Relaxed structures from a DFT study of an adlayer of Cp on Al-terminated γ-TiAl(110)

They can include metastable forms and reference structures, such as a clean host or a free molecule. Learned potentials proposed many of the starting structures, and made any amorphous part.

A slab (Al48C15H15Ti36), relaxed in rev-vdW-DF2 with the first 48 atoms held:
114
Lattice="12.1905 0 0 -4.0635 11.2331 0 0 0 27.5" pbc="T T F"
Al 0 1.404 6
Al 4.064 1.404 6
Al 8.127 1.404 6
Al 0 4.212 6
Al 4.064 4.212 6
Al 8.127 4.212 6
Al 0 7.021 6
Al 4.064 7.021 6
Al 8.127 7.021 6
Al 0 9.829 6
Al 4.064 9.829 6
Al 8.127 9.829 6
Ti 2.032 0 7.404
Ti 6.095 0 7.404
Ti 10.159 0 7.404
Ti 2.032 2.808 7.404
Ti 6.095 2.808 7.404
Ti 10.159 2.808 7.404
Ti -2.032 5.617 7.404
Ti 2.032 5.617 7.404
Ti 6.095 5.617 7.404
Ti -2.032 8.425 7.404
Ti 2.032 8.425 7.404
Ti 6.095 8.425 7.404
Al 0 1.404 8.808
Al 4.064 1.404 8.808
Al 8.127 1.404 8.808
Al 0 4.212 8.808
Al 4.064 4.212 8.808
Al 8.127 4.212 8.808
Al 0 7.021 8.808
Al 4.064 7.021 8.808
Al 8.127 7.021 8.808
Al 0 9.829 8.808
Al 4.064 9.829 8.808
Al 8.127 9.829 8.808
Ti 2.032 0 10.212
Ti 6.095 0 10.212
Ti 10.159 0 10.212
Ti 2.032 2.808 10.212
Ti 6.095 2.808 10.212
Ti 10.159 2.808 10.212
Ti -2.032 5.617 10.212
Ti 2.032 5.617 10.212
Ti 6.095 5.617 10.212
Ti -2.032 8.425 10.212
Ti 2.032 8.425 10.212
Ti 6.095 8.425 10.212
Al -0.006 1.397 11.638
Al 4.074 1.396 11.629
Al 8.124 1.409 11.628
Al 0.001 4.204 11.63
Al 4.061 4.205 11.625
Al 8.127 4.228 11.622
Al 0.006 7.016 11.637
Al 4.052 7.029 11.63
Al 8.13 7.033 11.636
Al 0.011 9.833 11.641
Al 4.055 9.82 11.637
Al 8.123 9.828 11.641
Ti 2.053 2.798 13.041
Ti 6.113 2.814 13.019
Ti 10.124 2.816 13.036
Ti -2.015 5.622 13.049
Ti 2.018 5.608 13.02
Ti 6.058 5.631 13.022
Ti -2.02 11.23 13.043
Ti -1.977 8.427 13.075
Ti 2.028 8.422 13.069
Ti 6.06 8.429 13.055
Ti 2.064 11.224 13.056
Ti 6.035 11.232 13.071
Al -0.013 1.399 14.341
Al 4.101 1.403 14.329
Al 0.008 4.186 14.338
Al 8.107 4.255 14.322
Al 8.113 7.034 14.337
Al 8.118 9.83 14.338
Al 8.123 1.438 14.534
Al 4.111 4.192 14.477
Al 0.041 6.999 14.549
Al 4.062 6.998 14.517
Al 0.001 9.842 14.521
Al 4.062 9.821 14.531
H 2.6 4.431 16.677
C 3.576 4.914 16.681
C 3.795 6.35 16.709
C 7.229 0.028 16.826
C 7.938 1.26 16.797
C 0.17 7.307 16.817
H 2.085 11.157 16.782
C 9.337 0.952 16.948
H 2.989 7.062 16.886
C -1.253 7.494 16.935
C 0.764 8.604 16.853
H 1.826 8.82 16.853
C -0.273 9.565 16.899
C 4.112 10.208 16.907
H 10.141 1.685 16.983
H 7.482 2.238 16.956
C 4.81 4.296 16.994
H 0.702 6.378 17.027
H -1.989 6.693 16.962
C -1.517 8.858 16.971
H -2.5 9.322 17.024
C 5.414 10.803 17.008
H 4.971 3.222 17.085
C 5.163 6.548 17.073
H 3.884 9.171 17.149
H 6.351 10.257 17.086
H -0.145 10.63 17.097
C 5.782 5.303 17.205
H 5.653 7.515 17.187
H 6.836 5.135 17.42

A slab (Al48C15H15Ti36), relaxed in rev-vdW-DF2 with the first 48 atoms held:
114
Lattice="12.1905 0 0 -4.0635 11.2331 0 0 0 27.5" pbc="T T F"
Al 0 1.404 6
Al 4.064 1.404 6
Al 8.127 1.404 6
Al 0 4.212 6
Al 4.064 4.212 6
Al 8.127 4.212 6
Al 0 7.021 6
Al 4.064 7.021 6
Al 8.127 7.021 6
Al 0 9.829 6
Al 4.064 9.829 6
Al 8.127 9.829 6
Ti 2.032 0 7.404
Ti 6.095 0 7.404
Ti 10.159 0 7.404
Ti 2.032 2.808 7.404
Ti 6.095 2.808 7.404
Ti 10.159 2.808 7.404
Ti -2.032 5.617 7.404
Ti 2.032 5.617 7.404
Ti 6.095 5.617 7.404
Ti -2.032 8.425 7.404
Ti 2.032 8.425 7.404
Ti 6.095 8.425 7.404
Al 0 1.404 8.808
Al 4.064 1.404 8.808
Al 8.127 1.404 8.808
Al 0 4.212 8.808
Al 4.064 4.212 8.808
Al 8.127 4.212 8.808
Al 0 7.021 8.808
Al 4.064 7.021 8.808
Al 8.127 7.021 8.808
Al 0 9.829 8.808
Al 4.064 9.829 8.808
Al 8.127 9.829 8.808
Ti 2.032 0 10.212
Ti 6.095 0 10.212
Ti 10.159 0 10.212
Ti 2.032 2.808 10.212
Ti 6.095 2.808 10.212
Ti 10.159 2.808 10.212
Ti -2.032 5.617 10.212
Ti 2.032 5.617 10.212
Ti 6.095 5.617 10.212
Ti -2.032 8.425 10.212
Ti 2.032 8.425 10.212
Ti 6.095 8.425 10.212
Al -0.007 1.397 11.638
Al 4.074 1.396 11.629
Al 8.124 1.409 11.628
Al 0.001 4.203 11.63
Al 4.062 4.206 11.625
Al 8.126 4.229 11.622
Al 0.007 7.016 11.636
Al 4.052 7.029 11.631
Al 8.128 7.033 11.636
Al 0.011 9.834 11.64
Al 4.055 9.821 11.637
Al 8.123 9.828 11.641
Ti 2.054 2.798 13.041
Ti 6.113 2.815 13.018
Ti 10.123 2.816 13.036
Ti -2.014 5.622 13.048
Ti 2.02 5.607 13.022
Ti 6.054 5.632 13.027
Ti -2.021 11.23 13.041
Ti -1.979 8.426 13.07
Ti 2.029 8.423 13.065
Ti 6.06 8.429 13.057
Ti 2.064 11.225 13.058
Ti 6.035 11.232 13.073
Al -0.012 1.399 14.341
Al 4.1 1.402 14.33
Al 0.007 4.186 14.337
Al 8.107 4.255 14.321
Al 8.115 7.034 14.337
Al 8.12 9.83 14.339
Al 8.12 1.439 14.534
Al 4.113 4.192 14.478
Al 0.039 7 14.549
Al 4.056 7 14.521
Al -0.004 9.84 14.514
Al 4.059 9.822 14.531
H 2.558 4.478 16.674
C 3.54 4.95 16.689
C 3.78 6.38 16.713
C 7.214 0.044 16.832
C 7.935 1.269 16.8
C 0.179 7.314 16.802
C 0.733 8.63 16.839
H 1.789 8.878 16.833
H 2.068 11.184 16.795
C 9.332 0.948 16.94
H 2.987 7.105 16.896
C -1.247 7.458 16.943
C -0.332 9.557 16.91
C 4.087 10.215 16.906
H 10.143 1.672 16.97
H 7.489 2.251 16.958
C 4.767 4.311 16.982
H 0.741 6.403 17.014
H -1.958 6.634 16.976
C -1.552 8.813 16.992
C 5.395 10.796 16.998
H 4.914 3.236 17.078
C 5.155 6.559 17.064
H -2.548 9.246 17.06
H 6.328 10.241 17.071
H -0.235 10.627 17.098
C 5.757 5.305 17.186
H 5.659 7.518 17.175
H 3.85 9.18 17.151
H 6.81 5.121 17.39

A slab (Al48C15H15Ti36), relaxed in rev-vdW-DF2 with the first 48 atoms held:
114
Lattice="12.1905 0 0 -4.0635 11.2331 0 0 0 27.5" pbc="T T F"
Al 0 1.404 6
Al 4.064 1.404 6
Al 8.127 1.404 6
Al 0 4.212 6
Al 4.064 4.212 6
Al 8.127 4.212 6
Al 0 7.021 6
Al 4.064 7.021 6
Al 8.127 7.021 6
Al 0 9.829 6
Al 4.064 9.829 6
Al 8.127 9.829 6
Ti 2.032 0 7.404
Ti 6.095 0 7.404
Ti 10.159 0 7.404
Ti 2.032 2.808 7.404
Ti 6.095 2.808 7.404
Ti 10.159 2.808 7.404
Ti -2.032 5.617 7.404
Ti 2.032 5.617 7.404
Ti 6.095 5.617 7.404
Ti -2.032 8.425 7.404
Ti 2.032 8.425 7.404
Ti 6.095 8.425 7.404
Al 0 1.404 8.808
Al 4.064 1.404 8.808
Al 8.127 1.404 8.808
Al 0 4.212 8.808
Al 4.064 4.212 8.808
Al 8.127 4.212 8.808
Al 0 7.021 8.808
Al 4.064 7.021 8.808
Al 8.127 7.021 8.808
Al 0 9.829 8.808
Al 4.064 9.829 8.808
Al 8.127 9.829 8.808
Ti 2.032 0 10.212
Ti 6.095 0 10.212
Ti 10.159 0 10.212
Ti 2.032 2.808 10.212
Ti 6.095 2.808 10.212
Ti 10.159 2.808 10.212
Ti -2.032 5.617 10.212
Ti 2.032 5.617 10.212
Ti 6.095 5.617 10.212
Ti -2.032 8.425 10.212
Ti 2.032 8.425 10.212
Ti 6.095 8.425 10.212
Al -0.005 1.397 11.632
Al 4.07 1.397 11.621
Al 8.126 1.415 11.626
Al 0.009 4.212 11.632
Al 4.06 4.207 11.632
Al 8.121 4.228 11.629
Al 0.011 7.013 11.639
Al 4.054 7.027 11.636
Al 8.123 7.026 11.639
Al 0.01 9.831 11.638
Al 4.056 9.82 11.632
Al 8.122 9.824 11.639
Ti 6.113 -0.001 13.029
Ti 2.04 2.795 13.026
Ti 6.102 2.811 13.03
Ti 10.146 2.818 13.03
Ti -2.012 5.622 13.04
Ti -2.028 11.226 13.044
Ti 2.048 5.617 13.06
Ti 6.031 5.626 13.064
Ti -1.985 8.424 13.063
Ti 2.037 8.419 13.06
Ti 6.059 8.425 13.061
Ti 6.046 11.23 13.053
Al -0.015 1.397 14.341
Al 4.085 1.39 14.308
Al 0.022 4.194 14.345
Al 8.111 4.242 14.323
Al 8.122 7.027 14.334
Al 8.115 9.824 14.345
Al 8.163 1.436 14.495
Al 4.078 4.176 14.523
Al -0.006 7.006 14.51
Al 4.067 7.021 14.532
Al 0.027 9.84 14.541
Al 4.044 9.845 14.532
C 7.407 0.576 16.724
H 6.397 0.977 16.677
C 3.897 4.346 16.79
C 3.175 5.571 16.813
H 2.094 5.661 16.765
H 1.757 7.93 16.793
C 0.701 8.179 16.814
C 0.146 9.499 16.784
C 3.694 10.415 16.755
C 8.595 1.322 16.91
H 3.445 3.365 16.944
C 4.11 6.634 16.904
C -0.361 7.255 16.915
H 2.97 9.625 16.944
H 8.658 2.404 17.029
H 6.103 3.946 16.997
C 5.291 4.669 16.956
C 5.417 6.052 17.018
C -1.58 8 17.024
C -1.275 9.354 16.965
H -1.986 10.177 17.011
C 5.1 10.344 17.024
H 0.713 10.404 17.009
C 9.672 0.407 17.086
H -0.26 6.184 17.091
H 6.348 6.609 17.105
H -2.574 7.567 17.115
H 3.87 7.667 17.15
H 5.679 9.427 17.128
H 10.716 0.681 17.226

A slab (Al48C20H20Ti36), relaxed in rev-vdW-DF2 with the first 48 atoms held:
124
Lattice="12.1905 0 0 -4.0635 11.2331 0 0 0 27.5" pbc="T T F"
Al 0 1.404 6
Al 4.064 1.404 6
Al 8.127 1.404 6
Al 0 4.212 6
Al 4.064 4.212 6
Al 8.127 4.212 6
Al 0 7.021 6
Al 4.064 7.021 6
Al 8.127 7.021 6
Al 0 9.829 6
Al 4.064 9.829 6
Al 8.127 9.829 6
Ti 2.032 0 7.404
Ti 6.095 0 7.404
Ti 10.159 0 7.404
Ti 2.032 2.808 7.404
Ti 6.095 2.808 7.404
Ti 10.159 2.808 7.404
Ti -2.032 5.617 7.404
Ti 2.032 5.617 7.404
Ti 6.095 5.617 7.404
Ti -2.032 8.425 7.404
Ti 2.032 8.425 7.404
Ti 6.095 8.425 7.404
Al 0 1.404 8.808
Al 4.064 1.404 8.808
Al 8.127 1.404 8.808
Al 0 4.212 8.808
Al 4.064 4.212 8.808
Al 8.127 4.212 8.808
Al 0 7.021 8.808
Al 4.064 7.021 8.808
Al 8.127 7.021 8.808
Al 0 9.829 8.808
Al 4.064 9.829 8.808
Al 8.127 9.829 8.808
Ti 2.032 0 10.212
Ti 6.095 0 10.212
Ti 10.159 0 10.212
Ti 2.032 2.808 10.212
Ti 6.095 2.808 10.212
Ti 10.159 2.808 10.212
Ti -2.032 5.617 10.212
Ti 2.032 5.617 10.212
Ti 6.095 5.617 10.212
Ti -2.032 8.425 10.212
Ti 2.032 8.425 10.212
Ti 6.095 8.425 10.212
Al -0.003 1.408 11.624
Al 4.067 1.41 11.632
Al 8.13 1.408 11.636
Al -0.003 4.206 11.63
Al 4.069 4.205 11.625
Al 8.126 4.208 11.637
Al 0.003 7.024 11.636
Al 4.06 7.025 11.624
Al 8.131 7.026 11.632
Al -0.001 9.825 11.638
Al 4.06 9.822 11.629
Al 8.133 9.822 11.625
Ti 6.097 0.001 13.033
Ti 10.154 0.003 13.017
Ti 2.031 2.806 13.03
Ti -2.031 5.617 13.032
Ti 2.027 5.62 13.018
Ti 6.104 5.608 13.027
Ti 6.094 8.423 13.03
Ti -2.023 11.225 13.028
Ti 6.111 2.787 13.069
Ti 10.148 2.827 13.063
Ti -2.016 8.404 13.071
Ti 2.021 8.443 13.064
Al -0.007 1.4 14.332
Al 4.067 4.213 14.332
Al 4.057 7.016 14.332
Al 8.13 9.83 14.333
Al 4.037 1.41 14.484
Al 8.168 1.386 14.538
Al 0.024 4.204 14.483
Al 8.097 4.223 14.541
Al 0.041 7.003 14.538
Al 8.1 7.026 14.484
Al -0.03 9.84 14.542
Al 4.089 9.821 14.483
C 8.157 0.871 16.745
C 8.145 4.705 16.748
C 0.022 6.486 16.745
C 0.023 10.325 16.748
C 4.457 0.498 16.758
H 5.474 0.879 16.76
H -1.325 4.666 16.783
C -0.315 5.068 16.755
C 8.511 6.112 16.76
H 9.527 6.496 16.765
H 2.752 10.28 16.79
C 3.76 10.685 16.759
C 3.294 1.248 17.011
H 7.439 1.651 17.012
H 8.846 3.906 17.007
C 0.865 4.349 17.023
C 7.346 6.858 17.013
H -0.694 7.269 17.009
H 0.722 9.526 17.007
C 4.942 9.97 17.026
C 9.552 0.951 17.069
H 3.249 2.332 17.112
H 0.939 3.266 17.116
C 6.746 4.657 17.067
C 1.416 6.562 17.071
H 7.298 7.942 17.115
H 5.019 8.887 17.119
C -1.376 10.282 17.07
C 2.207 0.348 17.19
H 10.123 1.875 17.156
H 6.154 3.746 17.155
C 1.929 5.274 17.2
C 6.261 5.955 17.189
H 1.99 7.484 17.161
H -1.97 9.373 17.16
C 6.004 10.898 17.198
H 1.173 0.633 17.381
H 2.968 5.015 17.398
H 5.226 6.237 17.38
H 7.044 10.642 17.396

A slab (Al48C20H20Ti36), relaxed in rev-vdW-DF2 with the first 48 atoms held:
124
Lattice="12.1905 0 0 -4.0635 11.2331 0 0 0 27.5" pbc="T T F"
Al 0 1.404 6
Al 4.064 1.404 6
Al 8.127 1.404 6
Al 0 4.212 6
Al 4.064 4.212 6
Al 8.127 4.212 6
Al 0 7.021 6
Al 4.064 7.021 6
Al 8.127 7.021 6
Al 0 9.829 6
Al 4.064 9.829 6
Al 8.127 9.829 6
Ti 2.032 0 7.404
Ti 6.095 0 7.404
Ti 10.159 0 7.404
Ti 2.032 2.808 7.404
Ti 6.095 2.808 7.404
Ti 10.159 2.808 7.404
Ti -2.032 5.617 7.404
Ti 2.032 5.617 7.404
Ti 6.095 5.617 7.404
Ti -2.032 8.425 7.404
Ti 2.032 8.425 7.404
Ti 6.095 8.425 7.404
Al 0 1.404 8.808
Al 4.064 1.404 8.808
Al 8.127 1.404 8.808
Al 0 4.212 8.808
Al 4.064 4.212 8.808
Al 8.127 4.212 8.808
Al 0 7.021 8.808
Al 4.064 7.021 8.808
Al 8.127 7.021 8.808
Al 0 9.829 8.808
Al 4.064 9.829 8.808
Al 8.127 9.829 8.808
Ti 2.032 0 10.212
Ti 6.095 0 10.212
Ti 10.159 0 10.212
Ti 2.032 2.808 10.212
Ti 6.095 2.808 10.212
Ti 10.159 2.808 10.212
Ti -2.032 5.617 10.212
Ti 2.032 5.617 10.212
Ti 6.095 5.617 10.212
Ti -2.032 8.425 10.212
Ti 2.032 8.425 10.212
Ti 6.095 8.425 10.212
Al -0.003 1.399 11.628
Al 4.061 1.407 11.63
Al 8.124 1.407 11.626
Al -0.003 4.216 11.63
Al 4.06 4.215 11.627
Al 8.124 4.208 11.628
Al -0.003 7.024 11.627
Al 4.061 7.015 11.628
Al 8.125 7.024 11.63
Al -0.003 9.824 11.629
Al 4.061 9.832 11.631
Al 8.124 9.832 11.627
Ti 10.152 0.006 13.042
Ti 2.013 2.805 13.027
Ti 6.09 2.815 13.043
Ti 10.145 2.805 13.011
Ti 2.026 5.623 13.043
Ti 6.082 5.613 13.011
Ti 10.14 5.615 13.027
Ti -2.038 8.431 13.044
Ti 2.018 8.421 13.012
Ti 6.077 8.421 13.026
Ti -2.046 11.23 13.011
Ti 2.014 11.231 13.027
Al 8.121 1.412 14.342
Al 4.056 4.218 14.345
Al -0.007 7.027 14.343
Al 8.12 9.836 14.344
Al 0.07 1.396 14.488
Al 4.136 1.407 14.487
Al 0.073 4.214 14.492
Al 8.202 4.205 14.495
Al 4.136 7.012 14.488
Al 8.2 7.024 14.491
Al 0.078 9.821 14.499
Al 4.139 9.831 14.495
H 2.679 1.471 16.408
H 10.581 1.704 16.431
H -1.347 4.344 16.436
H 6.533 4.488 16.443
H 6.767 7.134 16.428
H 2.457 7.34 16.427
H 2.739 9.978 16.445
C 3.546 0.821 16.533
C -0.497 3.667 16.538
C 7.622 6.465 16.539
C 3.584 9.295 16.542
H -1.567 10.056 16.459
C -0.666 2.219 16.615
C 7.472 5.014 16.62
C 3.402 7.848 16.621
C -0.635 10.601 16.619
C 4.715 1.182 17.261
C 0.688 3.979 17.268
C 8.799 6.795 17.271
C 4.766 9.598 17.283
C 0.416 1.716 17.369
H 5.088 2.198 17.388
C 8.558 4.529 17.382
H 1.098 4.981 17.401
C 4.474 7.337 17.383
H 9.195 7.803 17.404
C 0.461 10.145 17.387
H 5.183 10.596 17.419
H 0.582 0.666 17.615
H 8.738 3.484 17.631
H 4.631 6.286 17.629
H 0.664 9.105 17.642
C 1.251 2.793 17.747
C 5.319 0.02 17.754
C 9.376 5.619 17.758
C 5.314 8.408 17.768
H 2.18 2.708 18.306
H -1.887 5.55 18.323
H 6.237 8.316 18.338
H 2.185 11.208 18.318

A slab (Al48C20H20Ti36), relaxed in rev-vdW-DF2 with the first 48 atoms held:
124
Lattice="12.1905 0 0 -4.0635 11.2331 0 0 0 27.5" pbc="T T F"
Al 0 1.404 6
Al 4.064 1.404 6
Al 8.127 1.404 6
Al 0 4.212 6
Al 4.064 4.212 6
Al 8.127 4.212 6
Al 0 7.021 6
Al 4.064 7.021 6
Al 8.127 7.021 6
Al 0 9.829 6
Al 4.064 9.829 6
Al 8.127 9.829 6
Ti 2.032 0 7.404
Ti 6.095 0 7.404
Ti 10.159 0 7.404
Ti 2.032 2.808 7.404
Ti 6.095 2.808 7.404
Ti 10.159 2.808 7.404
Ti -2.032 5.617 7.404
Ti 2.032 5.617 7.404
Ti 6.095 5.617 7.404
Ti -2.032 8.425 7.404
Ti 2.032 8.425 7.404
Ti 6.095 8.425 7.404
Al 0 1.404 8.808
Al 4.064 1.404 8.808
Al 8.127 1.404 8.808
Al 0 4.212 8.808
Al 4.064 4.212 8.808
Al 8.127 4.212 8.808
Al 0 7.021 8.808
Al 4.064 7.021 8.808
Al 8.127 7.021 8.808
Al 0 9.829 8.808
Al 4.064 9.829 8.808
Al 8.127 9.829 8.808
Ti 2.032 0 10.212
Ti 6.095 0 10.212
Ti 10.159 0 10.212
Ti 2.032 2.808 10.212
Ti 6.095 2.808 10.212
Ti 10.159 2.808 10.212
Ti -2.032 5.617 10.212
Ti 2.032 5.617 10.212
Ti 6.095 5.617 10.212
Ti -2.032 8.425 10.212
Ti 2.032 8.425 10.212
Ti 6.095 8.425 10.212
Al -0.01 1.406 11.621
Al 4.079 1.408 11.628
Al -0.004 4.206 11.627
Al 4.066 4.209 11.621
Al 8.125 4.203 11.638
Al 0.003 7.02 11.63
Al 4.058 7.031 11.624
Al 8.128 7.022 11.626
Al 0.009 9.826 11.632
Al 4.062 9.827 11.649
Al 8.126 9.824 11.613
Al 8.133 1.404 11.653
Ti 2.037 2.815 13.007
Ti 2.015 5.628 13.026
Ti 6.093 5.615 13.01
Ti 10.158 5.599 13.03
Ti -2.011 8.389 13.031
Ti 6.1 8.426 13.03
Ti -2.015 11.227 12.963
Ti 10.177 0 13.061
Ti 6.096 2.789 13.071
Ti 10.163 2.823 13.07
Ti 2.004 8.441 13.079
Ti 2.09 11.229 13.096
Al 0.043 1.4 14.33
Al 4.058 4.218 14.326
Al 4.065 7.011 14.322
Al 8.193 9.815 14.303
Al 4.002 1.408 14.458
Al 8.092 1.413 14.538
Al 0.037 4.198 14.485
Al 8.061 4.238 14.528
Al 0.016 7.001 14.537
Al 8.115 7.031 14.476
Al -0.081 9.836 14.505
Al 3.992 9.805 14.559
H 6.398 10.749 16.161
C 5.398 10.977 16.518
C 4.224 0.561 16.679
H 5.231 0.975 16.693
C 8.935 1.053 16.715
H 9.541 1.959 16.694
C 8.061 4.816 16.733
C 8.391 6.238 16.744
C -0.041 6.564 16.748
C -0.133 10.362 16.682
H -1.448 4.795 16.766
C -0.428 5.166 16.77
H 9.4 6.642 16.799
H 0.624 9.609 16.918
C 4.412 10.037 16.917
C 3.034 1.238 17.008
H 8.781 4.042 17.01
C 0.728 4.399 17
C 1.365 6.591 17.047
C 7.206 6.947 17.023
H -0.727 7.375 17.002
H 4.582 8.967 17.046
H 2.926 2.319 17.091
H 0.754 3.316 17.116
H 6.098 3.806 17.129
C 6.668 4.732 17.055
H 1.972 7.494 17.12
H 7.124 8.03 17.114
C -1.507 10.242 17.061
C 2.008 0.281 17.219
C 1.831 5.287 17.163
C 6.149 6.017 17.191
H -2.049 9.303 17.175
C 7.647 0.902 17.322
H 2.864 4.988 17.338
H 5.108 6.269 17.389
C 3.304 10.773 17.436
H 0.972 0.503 17.47
H 7.011 1.72 17.655
H 2.4 10.342 17.858

A slab (Al48C20H20Ti36), relaxed in rev-vdW-DF2 with the first 48 atoms held:
124
Lattice="12.1905 0 0 -4.0635 11.2331 0 0 0 27.5" pbc="T T F"
Al 0 1.404 6
Al 4.064 1.404 6
Al 8.127 1.404 6
Al 0 4.212 6
Al 4.064 4.212 6
Al 8.127 4.212 6
Al 0 7.021 6
Al 4.064 7.021 6
Al 8.127 7.021 6
Al 0 9.829 6
Al 4.064 9.829 6
Al 8.127 9.829 6
Ti 2.032 0 7.404
Ti 6.095 0 7.404
Ti 10.159 0 7.404
Ti 2.032 2.808 7.404
Ti 6.095 2.808 7.404
Ti 10.159 2.808 7.404
Ti -2.032 5.617 7.404
Ti 2.032 5.617 7.404
Ti 6.095 5.617 7.404
Ti -2.032 8.425 7.404
Ti 2.032 8.425 7.404
Ti 6.095 8.425 7.404
Al 0 1.404 8.808
Al 4.064 1.404 8.808
Al 8.127 1.404 8.808
Al 0 4.212 8.808
Al 4.064 4.212 8.808
Al 8.127 4.212 8.808
Al 0 7.021 8.808
Al 4.064 7.021 8.808
Al 8.127 7.021 8.808
Al 0 9.829 8.808
Al 4.064 9.829 8.808
Al 8.127 9.829 8.808
Ti 2.032 0 10.212
Ti 6.095 0 10.212
Ti 10.159 0 10.212
Ti 2.032 2.808 10.212
Ti 6.095 2.808 10.212
Ti 10.159 2.808 10.212
Ti -2.032 5.617 10.212
Ti 2.032 5.617 10.212
Ti 6.095 5.617 10.212
Ti -2.032 8.425 10.212
Ti 2.032 8.425 10.212
Ti 6.095 8.425 10.212
Al 0.001 1.406 11.629
Al 4.062 1.404 11.615
Al 8.128 1.401 11.627
Al 0.002 4.21 11.637
Al 4.057 4.223 11.622
Al 8.134 4.212 11.635
Al 0.005 7.023 11.641
Al 4.061 7.02 11.639
Al 8.13 7.022 11.623
Al 0.009 9.824 11.625
Al 4.064 9.833 11.644
Al 8.123 9.825 11.622
Ti 2.026 -0.001 12.991
Ti 10.14 0.016 13.048
Ti 2.036 2.819 13.031
Ti 6.089 2.808 12.993
Ti 6.098 5.635 13.019
Ti -2.025 8.421 13.026
Ti 6.109 8.444 13.042
Ti 10.193 2.782 13.062
Ti -2.008 5.593 13.055
Ti 2.041 5.631 13.057
Ti 2.063 8.423 13.079
Ti 2.031 11.229 13.059
Al 4.05 1.411 14.33
Al 4.079 4.21 14.339
Al 8.136 7.023 14.319
Al -0.012 9.84 14.334
Al 8.078 1.428 14.447
Al 0.05 1.369 14.526
Al -0.07 4.187 14.52
Al 8.071 4.22 14.504
Al -0.092 7.025 14.502
Al 4.05 7.023 14.485
Al 8.157 9.83 14.458
Al 4.006 9.842 14.559
H 2 5.967 16.236
H 6.153 8.254 16.294
C 0.977 5.762 16.533
C 5.124 8.368 16.629
C 0.147 0.868 16.73
C 8.395 2.398 16.743
C 8.083 3.82 16.661
C 0.427 4.466 16.74
C 4.405 9.61 16.745
H 9.401 1.978 16.756
H 1.028 3.562 16.819
C -0.027 6.723 16.834
H 6.87 10.334 16.816
H 4.892 10.583 16.839
C 7.891 10.695 16.752
H 8.817 4.603 16.856
C 1.548 0.896 17.041
H -0.547 1.661 17.023
C 6.696 3.942 17
H 0.146 7.793 16.96
C -3.143 9.936 17.008
C 7.206 1.723 17.067
H 2.159 1.794 17.125
H 6.159 4.887 17.051
C 4.277 7.331 17.064
H -3.105 8.851 17.101
H 7.104 0.652 17.211
C 6.162 2.675 17.209
H 4.562 6.286 17.181
C -2.046 10.825 17.167
C -0.895 4.648 17.265
C -1.177 6.008 17.299
H 5.123 2.443 17.441
C 3.141 9.292 17.359
H -1.014 10.533 17.356
C 3.07 7.924 17.549
H 10.636 3.846 17.586
H -2.111 6.465 17.623
H 2.361 10.005 17.622
H 2.244 7.388 18.004
